Relaxed surfaces of Nb3C2S2Cu (P3m1)

Miller indices refer to the conventional cell with roughly a = 3.2 Å, c = 11.6 Å. A slab's termination, or an adsorbate's site, needn't be the most stable one. Unless it was free, the lattice is the bulk crystal's, which may come from another functional.

A (10-14) slab (12 C, 6 Cu, 18 Nb and 12 S atoms), relaxed in r2SCAN with the first 16 atoms held:
48
Lattice="3.2176 0 0 0 16.3998 0 0 0 25.8075" pbc="T T F"
Nb 0 1.881 11.478
C 1.609 3.449 11.665
S 0 15.814 11.725
Nb 0 5.006 11.841
C 1.609 6.595 12.047
S 0 10.671 12.025
Nb 0 8.158 12.229
Cu 1.609 12.319 12.285
Nb 1.609 16.387 13.522
C 0 1.556 13.709
S 1.609 13.921 13.769
Nb 1.609 3.112 13.885
C 0 4.701 14.091
S 1.609 8.778 14.069
Nb 1.609 6.264 14.273
Cu 0 10.426 14.329
S 0 3.437 7.456
Nb 0 5.863 7.645
C 1.609 7.249 7.589
S 0 14.386 7.594
Nb 0 8.846 7.991
C 1.609 10.45 7.978
Nb 0 11.876 8.286
Cu 1.609 15.795 8.393
Nb 1.609 3.814 9.378
S 1.609 1.311 9.617
C 0 5.39 9.678
Nb 1.609 6.93 9.908
Cu 0 14.48 9.926
C 0 8.558 10.039
S 1.609 12.69 10.025
Nb 1.609 10.17 10.21
Nb 0 14.472 15.551
C 1.609 16.054 15.72
Nb 0 1.254 15.841
S 0 11.966 15.914
C 1.609 2.817 16.092
S 0 6.891 16.057
Nb 0 4.417 16.341
Nb 1.609 12.736 17.634
C 0 14.237 17.828
Nb 1.609 15.775 17.793
Nb 1.609 2.374 18.119
C 0 1.004 18.166
S 1.609 4.875 18.321
Cu 0 6.693 18.313
Cu 1.609 8.667 18.605
S 1.609 10.851 18.954

A (10-12) slab (10 C, 5 Cu, 15 Nb and 10 S atoms), relaxed in r2SCAN with the first 15 atoms held:
40
Lattice="3.2176 0 0 0 13.258 0 0 0 27.344" pbc="T T F"
C 0 11.281 11.456
Nb 1.609 9.706 11.75
C 0 8.171 12.063
Cu 1.609 2.371 12.447
Nb 1.609 6.622 12.369
S 0 0.723 12.707
S 1.609 4.352 13.364
Nb 0 11.653 13.676
C 1.609 10.11 13.985
Nb 0 8.535 14.279
C 1.609 7 14.591
Nb 0 5.451 14.897
Cu 0 1.2 14.975
S 1.609 12.81 15.235
S 0 3.18 15.893
S 0 2.936 7.372
Cu 1.609 4.549 7.728
S 1.609 6.781 8.151
Nb 0 0.713 8.784
C 1.609 12.514 8.938
Nb 0 10.952 9.407
Cu 0 3.701 9.548
C 1.609 9.403 9.536
Nb 0 7.849 9.746
S 1.609 1.996 10.192
S 0 5.552 10.785
Nb 1.609 12.902 11.153
Nb 1.609 10.507 16.232
C 0 8.956 16.456
Nb 1.609 7.41 16.729
C 0 5.8 17.1
Nb 1.609 4.222 17.451
Cu 1.609 13.185 17.615
S 0 11.563 18.022
Nb 0 9.154 18.544
S 1.609 1.924 18.636
C 1.609 7.886 19.015
Nb 0 6.276 19.113
C 1.609 4.81 19.658
Nb 0 3.418 19.802

A (10-13) slab (10 C, 5 Cu, 15 Nb and 10 S atoms), relaxed in r2SCAN with the first 11 atoms held:
40
Lattice="3.2176 0 0 1.6088 14.6492 0 0 0 25.2069" pbc="T T F"
S 3.218 4.292 10.952
Cu 1.609 0.909 11.995
S 1.609 13.89 11.967
Nb 1.609 11.43 12.519
C 3.218 6.689 12.618
Nb 1.609 8.254 12.575
C 3.218 9.857 12.557
Nb 1.609 5.11 12.652
S 1.609 2.702 13.24
S 3.218 12.3 14.255
Cu 1.609 13.968 14.283
S 3.218 2.304 7.077
Cu 1.609 3.82 7.659
C 3.218 9.843 8.032
C 3.218 13.074 7.996
Nb 1.609 14.533 8.101
Nb 1.609 11.474 8.225
Nb 1.609 8.483 8.256
S 1.609 5.968 8.456
Cu 3.218 2.721 9.36
S 1.609 0.94 9.702
Nb 3.218 13.117 10.243
Nb 3.218 6.715 10.305
C 1.609 11.499 10.294
C 1.609 8.284 10.355
Nb 3.218 9.843 10.356
Nb 3.218 6.708 14.798
C 1.609 8.283 14.809
Nb 3.218 3.5 14.908
C 1.609 5.097 14.88
Nb 3.218 9.865 14.878
S 3.218 1.108 15.484
S 1.609 10.625 16.771
Nb 1.609 8.096 16.9
Nb 1.609 5.071 16.964
Cu 3.218 12.499 16.955
Nb 1.609 1.983 17.106
C 3.218 6.733 17.127
C 3.218 3.512 17.195
S 3.218 14.455 18.078

A (10-13) slab (30 C, 15 Cu, 45 Nb and 30 S atoms), relaxed in r2SCAN with the first 45 atoms held:
120
Lattice="9.6528 0 0 1.6088 14.6492 0 0 0 26.2214" pbc="T T F"
Nb 1.609 11.43 11.245
Nb 4.826 11.43 11.245
Nb 8.044 11.43 11.245
C 3.218 6.689 11.344
C 6.435 6.689 11.344
C 9.653 6.689 11.344
Nb 1.609 8.254 11.301
Nb 4.826 8.254 11.301
Nb 8.044 8.254 11.301
C 3.218 9.857 11.283
C 6.435 9.857 11.283
C 9.653 9.857 11.283
Nb 1.609 5.11 11.378
Nb 4.826 5.11 11.378
Nb 8.044 5.11 11.378
S 1.609 2.702 11.967
S 4.826 2.702 11.967
S 8.044 2.702 11.967
S 3.218 12.3 12.981
S 6.435 12.3 12.981
S 9.653 12.3 12.981
Cu 1.609 13.968 13.009
Cu 4.826 13.968 13.009
Cu 8.044 13.968 13.009
Nb 3.218 9.84 13.534
Nb 6.435 9.84 13.534
Nb 9.653 9.84 13.534
C 1.609 5.098 13.632
C 4.826 5.098 13.632
C 8.044 5.098 13.632
Nb 3.218 6.664 13.589
Nb 6.435 6.664 13.589
Nb 9.653 6.664 13.589
C 1.609 8.266 13.571
C 4.826 8.266 13.571
C 8.044 8.266 13.571
Nb 3.218 3.52 13.666
Nb 6.435 3.52 13.666
Nb 9.653 3.52 13.666
S 3.218 1.112 14.255
S 6.435 1.112 14.255
S 9.653 1.112 14.255
S 1.609 10.71 15.269
S 4.826 10.71 15.269
S 8.044 10.71 15.269
S 1.604 6.146 7.331
S 1.61 0.687 8.114
S 4.829 0.686 8.11
S 8.04 0.679 8.11
Cu 3.219 2.194 8.713
Cu 6.438 2.202 8.702
Cu 9.649 2.193 8.711
C 4.819 8.189 8.997
C 8.051 8.191 8.993
C 1.608 11.443 8.998
C 4.838 11.448 8.979
C 8.032 11.447 8.982
Nb 3.141 6.808 9.117
Nb 9.725 6.806 9.114
C 1.61 8.357 9.116
Nb 3.217 12.905 9.104
Nb 6.435 12.909 9.101
Nb 9.653 12.906 9.106
Nb 6.437 6.86 9.247
Nb 3.213 9.847 9.199
Nb 9.654 9.844 9.197
Nb 6.436 9.868 9.185
S 6.435 4.354 9.508
S 3.245 4.302 9.589
S 9.625 4.3 9.59
Cu 1.606 1.088 10.403
Cu 4.831 1.088 10.401
Cu 8.044 1.088 10.402
S 1.609 13.925 10.71
S 4.826 13.929 10.711
S 8.044 13.93 10.713
Cu 9.654 12.388 15.441
Nb 1.606 5.12 15.786
Nb 4.832 5.122 15.786
Nb 8.043 5.116 15.781
C 3.218 6.682 15.806
C 6.435 6.685 15.796
C 9.653 6.682 15.795
Nb 1.61 1.934 15.938
Nb 4.825 1.934 15.938
C 3.218 3.509 15.886
C 6.45 3.512 15.885
C 9.639 3.513 15.887
Nb 1.607 8.278 15.867
Nb 4.826 8.27 15.87
Nb 8.046 8.276 15.861
Nb 8.046 1.923 15.954
Cu 3.24 12.08 16.227
Cu 6.408 12.076 16.241
S 3.251 14.213 16.716
S 6.402 14.212 16.716
S 9.653 14.128 16.854
S 3.192 8.993 17.739
S 6.464 8.994 17.733
S 9.648 8.973 17.688
Cu 4.827 10.643 17.781
Nb 3.229 6.547 17.89
Nb 6.426 6.545 17.885
Nb 9.652 6.552 17.876
Nb 3.218 3.568 17.958
Nb 6.448 3.575 17.969
Nb 9.641 3.578 17.971
C 1.607 5.225 18.128
C 4.834 5.213 18.125
C 8.04 5.209 18.133
C 1.632 2.116 18.181
C 4.804 2.114 18.178
Nb 0.114 0.647 18.304
Nb 6.322 0.645 18.305
C 8.045 2.044 18.267
Nb 3.218 0.576 18.404
Cu 3.636 12.57 18.7
Cu 6.014 12.568 18.71
S 2.997 14.232 20.051
S 6.655 14.233 20.053
